Relaxed surfaces of Tm2Ge2O7 (P41212)

Miller indices refer to the conventional cell with roughly a = 6.7 Å, c = 12.3 Å. A slab's termination, or an adsorbate's site, needn't be the most stable one. Unless it was free, the lattice is the bulk crystal's, which may come from another functional.

A (001) slab with OH added as an adsorbate (8 Ge, 1 H, 29 O and 8 Tm atoms, net moment 1 μB), relaxed in r2SCAN with the first 30 atoms held:
46
Lattice="6.7242 0 0 0 6.7242 0 0 0 27.8068" pbc="T T F"
O 6.327 6.616 6.224
Tm 4.342 6.439 6.891
O 2.309 0.404 7.275
Ge 0.87 6.114 7.259
O 1.284 4.487 7.552
O 4.548 4.809 8.032
O 4.602 1.039 8.509
O 0.361 6.414 9.091
O 0.538 2.202 9.352
Ge 6.008 1.045 9.533
Tm 2.535 1.106 9.476
Tm 0.922 4.261 9.681
Ge 4.062 4.49 9.661
O 2.953 3.158 9.771
O 2.863 5.706 10.255
O 5.546 4.382 10.575
O 5.236 1.06 11.088
O 2.393 1.206 11.726
O 1.126 3.852 11.973
Tm 2.42 5.851 12.54
Ge 2.349 2.72 12.558
O 0.273 6.211 12.619
Ge 5.711 0.642 12.749
O 3.635 3.876 12.687
Tm 5.782 4.236 12.766
O 4.488 6.234 13.334
O 5.756 2.156 13.581
O 1.874 2.302 14.219
O 2.184 5.704 14.732
O 6.225 4.381 15.051
Tm 4.28 5.797 15.539
O 6.299 0.188 15.596
Ge 0.702 5.583 15.669
Ge 2.672 2.356 15.78
Tm 5.883 2.274 15.855
O 3.874 1.128 15.995
O 3.837 3.674 16.047
O 1.279 2.377 16.817
O 1.103 5.248 17.321
O 4.369 5.246 17.679
O 5.732 2.716 18.046
Tm 1.032 3.633 18.523
Ge 4.56 3.81 18.715
O 3.021 3.381 19.32
O 5.858 4.419 19.895
H 5.687 5.274 20.301

A (001) slab (8 Ge, 28 O and 8 Tm atoms), relaxed in r2SCAN with the first 30 atoms held:
44
Lattice="6.7242 0 0 0 6.7242 0 0 0 27.8068" pbc="T T F"
O 6.327 6.616 6.224
Tm 4.342 6.439 6.891
O 2.309 0.404 7.275
Ge 0.87 6.114 7.259
O 1.284 4.487 7.552
O 4.548 4.809 8.032
O 4.602 1.039 8.509
O 0.361 6.414 9.091
O 0.538 2.202 9.352
Ge 6.008 1.045 9.533
Tm 2.535 1.106 9.476
Tm 0.922 4.261 9.681
Ge 4.062 4.49 9.661
O 2.953 3.158 9.771
O 2.863 5.706 10.255
O 5.546 4.382 10.575
O 5.236 1.06 11.088
O 2.393 1.206 11.726
O 1.126 3.852 11.973
Tm 2.42 5.851 12.54
Ge 2.349 2.72 12.558
O 0.273 6.211 12.619
Ge 5.711 0.642 12.749
O 3.635 3.876 12.687
Tm 5.782 4.236 12.766
O 4.488 6.234 13.334
O 5.756 2.156 13.581
O 1.874 2.302 14.219
O 2.184 5.704 14.732
O 6.225 4.381 15.051
O 6.317 0.202 15.536
Ge 0.701 5.594 15.647
Tm 4.285 5.825 15.625
Ge 2.647 2.315 15.773
Tm 5.899 2.254 15.829
O 3.903 1.159 15.953
O 3.724 3.671 16.216
O 1.243 2.316 16.8
O 1.182 5.268 17.276
O 4.642 5.6 17.755
O 5.676 2.958 18.03
Ge 4.236 3.972 18.048
Tm 0.985 3.638 18.419
O 2.971 3.467 19.084
